Relaxed surfaces of CoNi3Ge4 (Pmn21)

Miller indices refer to the conventional cell with roughly a = 6.8 Å, b = 5.9 Å, c = 5.3 Å. A slab's termination, or an adsorbate's site, needn't be the most stable one. Unless it was free, the lattice is the bulk crystal's, which may come from another functional.

A (100) slab (4 Co, 16 Ge and 12 Ni atoms), relaxed in RPBE with the first 16 atoms held:
32
Lattice="5.4507 0 0 0 5.9669 0 0 0 26.0502" pbc="T T F"
Ni 2.745 3.329 10.431
Ge 3.771 0.978 10.48
Ni 0.019 2.637 10.544
Ge 1.046 4.989 10.495
Ni 5.428 0.366 12.198
Ge 1.746 1.968 12.198
Ge 4.359 4.007 12.198
Co 2.697 5.635 12.198
Ge 3.771 0.978 13.916
Ni 0.019 2.637 13.852
Ge 1.046 4.989 13.901
Ni 2.745 3.329 13.965
Co 5.423 0.332 15.619
Ge 1.633 1.96 15.619
Ge 4.471 3.999 15.619
Ni 2.703 5.601 15.619
Ge 1.011 4.877 7.109
Ge 3.758 1.139 7.153
Ni 0.063 2.681 7.21
Ni 2.764 3.312 7.309
Co 5.41 0.315 8.727
Ni 2.693 5.629 8.737
Ge 1.622 1.923 8.798
Ge 4.45 4.036 8.797
Ge 3.795 1.019 17.298
Ni 2.755 3.314 17.313
Ge 1.026 4.945 17.319
Ni 0.04 2.653 17.428
Co 2.679 5.646 18.81
Ni 5.383 0.307 18.891
Ge 1.752 1.823 18.985
Ge 4.379 4.083 19.023

A (100) slab with CO added as an adsorbate (1 C, 4 Co, 16 Ge, 12 Ni and 1 O atoms), relaxed in RPBE with the first 24 atoms held:
34
Lattice="5.4507 0 0 0 5.9669 0 0 0 26.0502" pbc="T T F"
Ge 3.758 1.139 5.903
Ge 1.011 4.877 5.859
Ni 0.063 2.681 5.96
Ni 2.764 3.312 6.059
Co 5.41 0.315 7.477
Ge 1.622 1.923 7.548
Ge 4.45 4.036 7.547
Ni 2.693 5.629 7.487
Ge 3.771 0.978 9.23
Ni 2.745 3.329 9.181
Ge 1.046 4.989 9.245
Ni 0.019 2.637 9.294
Ni 5.428 0.366 10.948
Ge 1.746 1.968 10.948
Ge 4.359 4.007 10.948
Co 2.697 5.635 10.948
Ni 0.019 2.637 12.602
Ge 3.771 0.978 12.666
Ni 2.745 3.329 12.715
Ge 1.046 4.989 12.651
Co 5.423 0.332 14.369
Ge 1.633 1.96 14.369
Ge 4.471 3.999 14.369
Ni 2.703 5.601 14.369
Ni 2.752 3.335 16.014
Ge 3.784 0.966 16.113
Ge 1.089 4.999 16.088
Ni 0.01 2.65 16.185
Ni 5.431 0.325 17.686
Ge 1.766 1.886 17.673
Ge 4.386 4.149 17.67
Co 2.636 5.651 17.875
C 2.119 5.182 19.501
O 1.811 4.931 20.595

A (100) slab with CO added as an adsorbate (1 C, 4 Co, 16 Ge, 12 Ni and 1 O atoms), relaxed in RPBE with the first 24 atoms held:
34
Lattice="5.4507 0 0 0 5.9669 0 0 0 26.0502" pbc="T T F"
Ge 1.752 1.823 5.815
Ge 4.379 4.083 5.778
Ni 5.383 0.307 5.909
Co 2.679 5.646 5.99
Ni 0.04 2.653 7.372
Ge 3.795 1.019 7.502
Ni 2.755 3.314 7.487
Ge 1.026 4.945 7.482
Co 5.423 0.332 9.181
Ge 1.633 1.96 9.181
Ge 4.471 3.999 9.181
Ni 2.703 5.601 9.181
Ni 2.745 3.329 10.835
Ge 3.771 0.978 10.884
Ni 0.019 2.637 10.948
Ge 1.046 4.989 10.899
Ni 5.428 0.366 12.602
Ge 1.746 1.968 12.602
Ge 4.359 4.007 12.602
Co 2.697 5.635 12.602
Ge 3.771 0.978 14.32
Ni 0.019 2.637 14.256
Ge 1.046 4.989 14.305
Ni 2.745 3.329 14.369
Co 5.415 0.33 16.041
Ge 1.543 1.996 16.043
Ni 2.722 5.609 16.047
Ge 4.487 3.983 16.076
Ge 3.756 1.192 17.536
Ni 2.742 3.333 17.519
Ge 1.039 4.956 17.657
Ni 0.076 2.709 17.95
C 0.369 2.339 19.684
O 0.564 2.173 20.813
